Relaxed surfaces of SmGe2Co (Cmcm)

Miller indices refer to the conventional cell with roughly a = 4.1 Å, b = 17.6 Å, c = 4.0 Å. A slab's termination, or an adsorbate's site, needn't be the most stable one. Unless it was free, the lattice is the bulk crystal's, which may come from another functional.

A (010) slab (8 Co, 16 Ge and 8 Sm atoms, net moment 6.1 μB), relaxed in r2SCAN with the first 14 atoms held:
32
Lattice="4.1149 0 0 0 8.2304 0 0 0 31.4939" pbc="T T F"
Sm 1.029 2.058 12.556
Sm 1.029 6.173 12.556
Ge 3.086 0 13.776
Ge 3.086 4.115 13.776
Ge 1.029 0 15.137
Ge 1.029 4.115 15.137
Sm 3.086 2.058 16.357
Sm 3.086 6.173 16.357
Ge 1.029 0 17.701
Ge 1.029 4.115 17.701
Co 3.086 0 18.739
Co 3.086 4.115 18.739
Co 1.029 2.058 18.801
Co 1.029 6.173 18.801
Sm 3.086 0 8.097
Sm 3.086 4.115 8.098
Ge 1.029 2.057 8.905
Ge 1.029 6.174 8.905
Co 1.029 0 10.143
Co 3.086 2.058 10.115
Co 1.029 4.115 10.139
Co 3.086 6.172 10.115
Ge 3.086 0 11.25
Ge 3.086 4.115 11.251
Ge 3.086 2.048 19.919
Ge 3.086 6.182 19.919
Sm 1.029 4.115 20.956
Sm 1.029 0 21.281
Ge 3.086 2.02 22.523
Ge 3.086 6.211 22.523
Ge 1.029 2.767 23.815
Ge 1.029 5.463 23.815

A (061) slab (10 Co, 20 Ge and 10 Sm atoms, net moment 11.5 μB), relaxed in r2SCAN:
40
Lattice="4.1152 0 0 2.0576 15.0604 0 0 0 26.1174" pbc="T T F"
Ge 4.115 3.913 7.874
Co 4.116 6.229 8.103
Ge 2.057 14.462 8.184
Sm 2.057 1.705 8.253
Ge 2.058 11.996 8.293
Ge 2.058 7.382 8.382
Co 2.057 4.956 8.816
Sm 4.116 9.722 8.776
Co 4.115 3.097 10.068
Ge 4.115 0.761 10.371
Sm 4.115 13.467 10.438
Ge 2.059 8.617 10.708
Ge 2.058 11.118 10.654
Ge 2.057 3.799 10.915
Sm 4.115 6.259 10.948
Co 2.058 1.501 11.297
Co 2.058 14.852 12.482
Ge 2.058 12.557 12.754
Sm 4.115 10.127 12.884
Ge 2.059 5.265 13.064
Ge 2.057 7.757 13.053
Sm 4.115 2.894 13.233
Ge 2.058 0.464 13.364
Co 4.115 13.23 13.635
Co 2.057 11.52 14.821
Sm 4.115 6.762 15.169
Ge 2.058 9.222 15.202
Ge 2.056 4.405 15.409
Ge 2.058 1.903 15.464
Ge 4.115 12.26 15.746
Sm 2.058 14.615 15.68
Co 4.116 9.924 16.049
Sm 4.115 3.299 17.342
Co 2.058 8.065 17.301
Ge 2.057 5.639 17.735
Ge 2.057 1.025 17.824
Sm 2.058 11.317 17.865
Ge 4.116 13.62 17.933
Co 4.115 6.792 18.015
Ge 4.116 9.108 18.244

A (150) slab (8 Co, 16 Ge and 8 Sm atoms, net moment 9.3 μB), relaxed in r2SCAN:
32
Lattice="4.1149 0 0 0 13.4264 0 0 0 24.6675" pbc="T T F"
Ge 1.029 5.321 7.815
Co 3.086 10.882 8.128
Ge 3.086 13.197 8.096
Ge 1.029 9.769 8.318
Sm 3.086 7.418 8.469
Sm 1.029 1.864 8.606
Ge 3.086 4.151 8.598
Co 1.029 12.141 8.916
Co 3.086 0.4 10.369
Ge 1.029 8.428 10.55
Ge 3.086 2.716 10.825
Sm 3.086 10.691 10.949
Sm 1.029 5.052 11.148
Ge 1.029 13.112 11.121
Ge 3.086 7.361 11.476
Co 1.029 1.982 11.632
Co 3.086 3.511 13.036
Ge 1.029 11.559 13.192
Sm 3.086 0.442 13.52
Ge 3.086 5.808 13.547
Sm 1.029 8.229 13.718
Ge 1.029 2.777 13.842
Ge 3.086 10.492 14.118
Co 1.029 5.093 14.298
Co 3.086 6.778 15.751
Ge 1.029 1.342 16.07
Sm 3.086 3.629 16.062
Sm 1.029 11.502 16.199
Ge 3.086 9.15 16.35
Co 1.029 8.038 16.539
Ge 1.029 5.723 16.572
Ge 3.086 0.172 16.853

A (170) slab (10 Co, 20 Ge and 10 Sm atoms, net moment 12.7 μB), relaxed in r2SCAN:
40
Lattice="4.1149 0 0 0 16.7892 0 0 0 24.9227" pbc="T T F"
Ge 3.086 13.666 7.661
Ge 3.086 1.315 7.83
Sm 1.029 15.894 7.899
Co 3.086 11.394 8.1
Ge 1.029 10.281 8.416
Ge 1.029 5.755 8.55
Co 1.029 12.728 8.677
Sm 3.086 7.991 8.936
Sm 1.029 2.563 9.731
Ge 3.086 4.917 9.686
Co 3.086 14.549 9.845
Ge 3.086 0.145 10.009
Ge 1.029 14 10.734
Ge 1.029 9.281 10.823
Sm 3.086 11.569 10.917
Co 1.029 16.328 10.955
Ge 3.086 8.427 11.934
Ge 3.086 3.658 11.953
Sm 1.029 6.072 11.963
Co 3.086 1.318 12.052
Co 1.029 3.075 12.871
Ge 1.029 0.735 12.969
Ge 1.029 12.755 12.989
Sm 3.086 15.11 12.96
Co 3.086 4.855 13.968
Sm 1.029 9.613 14.005
Ge 3.086 11.901 14.1
Ge 3.086 7.182 14.189
Ge 1.029 4.248 14.913
Co 1.029 6.633 15.078
Sm 3.086 1.83 15.192
Ge 1.029 16.265 15.237
Sm 1.029 13.191 15.987
Co 3.086 8.454 16.245
Ge 3.086 15.427 16.372
Ge 3.086 10.901 16.507
Co 1.029 9.788 16.823
Sm 3.086 5.289 17.024
Ge 1.029 3.078 17.093
Ge 1.029 7.516 17.262

A (010) slab (4 Co, 8 Ge and 4 Sm atoms, net moment 2.4 μB), relaxed in RPBE with the first 8 atoms held:
16
Lattice="4.1717 0 0 0 8.3055 0 0 0 23.0475" pbc="T T F"
Co 1.043 0 10.241
Co 3.129 2.076 10.179
Co 1.043 4.153 10.241
Co 3.129 6.229 10.179
Ge 3.129 0 11.312
Ge 3.129 4.153 11.312
Sm 1.043 2.076 12.69
Sm 1.043 6.229 12.69
Sm 3.129 0.007 8.128
Sm 3.129 4.146 8.128
Ge 1.043 2.076 8.934
Ge 1.043 6.229 8.935
Ge 3.129 4.247 14.055
Ge 3.129 8.212 14.055
Ge 1.043 0.631 15.448
Ge 1.043 3.522 15.448

A (010) slab (4 Co, 8 Ge and 4 Sm atoms, net moment 2.2 μB), relaxed in RPBE with the first 8 atoms held:
16
Lattice="4.1717 0 0 0 8.3055 0 0 0 23.0475" pbc="T T F"
Ge 1.043 0.631 6.349
Ge 1.043 3.522 6.349
Ge 3.129 4.247 7.742
Ge 3.129 8.212 7.742
Sm 1.043 2.076 9.107
Sm 1.043 6.229 9.107
Ge 3.129 0 10.486
Ge 3.129 4.153 10.486
Co 1.043 4.163 11.648
Co 1.043 8.295 11.648
Co 3.129 2.076 11.697
Co 3.129 6.229 11.676
Ge 1.043 2.076 12.927
Ge 1.043 6.229 12.928
Sm 3.129 0.003 13.724
Sm 3.129 4.149 13.724

A (010) slab with C added as an adsorbate (1 C, 8 Co, 16 Ge and 8 Sm atoms, net moment 3.6 μB), relaxed in RPBE with the first 16 atoms held:
33
Lattice="-8.3435 0 0 -4.1717 -8.3055 0 0 0 23.0475" pbc="T T F"
Ge -11.472 -7.675 6.349
Ge -7.301 -7.675 6.349
Ge -7.301 -4.784 6.349
Ge -3.129 -4.784 6.349
Ge -9.386 -4.059 7.742
Ge -5.215 -4.059 7.742
Ge -5.215 -0.094 7.742
Ge -1.043 -0.094 7.742
Sm -7.301 -6.229 9.107
Sm -3.129 -6.229 9.107
Sm -7.301 -2.076 9.107
Sm -3.129 -2.076 9.107
Ge -9.386 -4.153 10.486
Ge -5.215 -4.153 10.486
Ge -5.215 0 10.486
Ge -1.043 0 10.486
Co -9.554 -6.229 11.606
Co -5.047 -6.229 11.606
Co -7.301 -3.955 11.567
Co -3.129 -0.198 11.567
Co -11.472 -8.303 11.658
Co -3.129 -4.156 11.659
Co -5.215 -2.076 11.708
Co -1.043 -2.076 11.708
Ge -7.301 -6.229 12.406
Ge -3.129 -6.229 13.044
Ge -3.129 -2.162 12.994
Ge -7.3 -1.991 12.994
Sm -9.16 -8.099 13.836
Sm -5.441 -8.099 13.836
Sm -9.16 -4.359 13.835
Sm -5.441 -4.36 13.835
C -7.3 -6.23 14.398

A (010) slab with C added as an adsorbate (1 C, 8 Co, 16 Ge and 8 Sm atoms, net moment 4.2 μB), relaxed in RPBE with the first 20 atoms held:
33
Lattice="-8.3435 0 0 -4.1717 -8.3055 0 0 0 23.0475" pbc="T T F"
Sm -9.386 -8.299 6.878
Sm -5.215 -8.299 6.878
Sm -9.386 -4.16 6.878
Sm -5.215 -4.16 6.878
Ge -7.301 -6.229 7.684
Ge -3.129 -6.229 7.684
Ge -7.301 -2.076 7.685
Ge -3.129 -2.076 7.685
Co -9.386 -6.229 8.929
Co -5.215 -6.229 8.929
Co -5.215 -2.076 8.929
Co -1.043 -2.076 8.929
Co -7.301 -4.153 8.991
Co -3.129 -4.153 8.991
Co -7.301 0 8.991
Co -3.129 0 8.991
Ge -9.386 -4.153 10.062
Ge -5.215 -4.153 10.062
Ge -5.215 0 10.062
Ge -1.043 0 10.062
Sm -7.275 -6.245 11.339
Sm -3.153 -6.218 11.294
Sm -7.36 -2.089 11.315
Sm -3.115 -2.035 11.329
Ge -9.422 -4.27 12.672
Ge -5.235 -3.795 12.72
Ge -1.167 -0.154 12.79
Ge -5.138 -0.098 12.757
C -7.364 -8.175 13.02
Ge -4.929 -6.195 14.005
Ge -7.339 -4.348 14.181
Ge -3.148 -4.279 14.255
Ge -7.319 -7.062 14.758

A (010) slab (8 Co, 16 Ge and 8 Sm atoms, net moment 4.3 μB), relaxed in RPBE with the first 16 atoms held:
32
Lattice="-8.3435 0 0 -4.1717 -8.3055 0 0 0 23.0475" pbc="T T F"
Ge -11.472 -7.675 6.349
Ge -7.301 -7.675 6.349
Ge -7.301 -4.784 6.349
Ge -3.129 -4.784 6.349
Ge -9.386 -4.059 7.742
Ge -5.215 -4.059 7.742
Ge -5.215 -0.094 7.742
Ge -1.043 -0.094 7.742
Sm -7.301 -6.229 9.107
Sm -3.129 -6.229 9.107
Sm -7.301 -2.076 9.107
Sm -3.129 -2.076 9.107
Ge -9.386 -4.153 10.486
Ge -5.215 -4.153 10.486
Ge -5.215 0 10.486
Ge -1.043 0 10.486
Co -7.301 -4.14 11.646
Co -3.129 -4.139 11.646
Co -7.301 -0.014 11.646
Co -3.129 -0.013 11.646
Co -9.385 -6.229 11.695
Co -5.216 -6.229 11.695
Co -5.215 -2.076 11.677
Co -1.043 -2.076 11.677
Ge -7.301 -6.229 12.928
Ge -3.129 -6.229 12.923
Ge -7.301 -2.077 12.926
Ge -3.129 -2.076 12.926
Sm -9.387 -8.298 13.72
Sm -5.214 -8.298 13.72
Sm -9.387 -4.16 13.72
Sm -5.214 -4.16 13.72
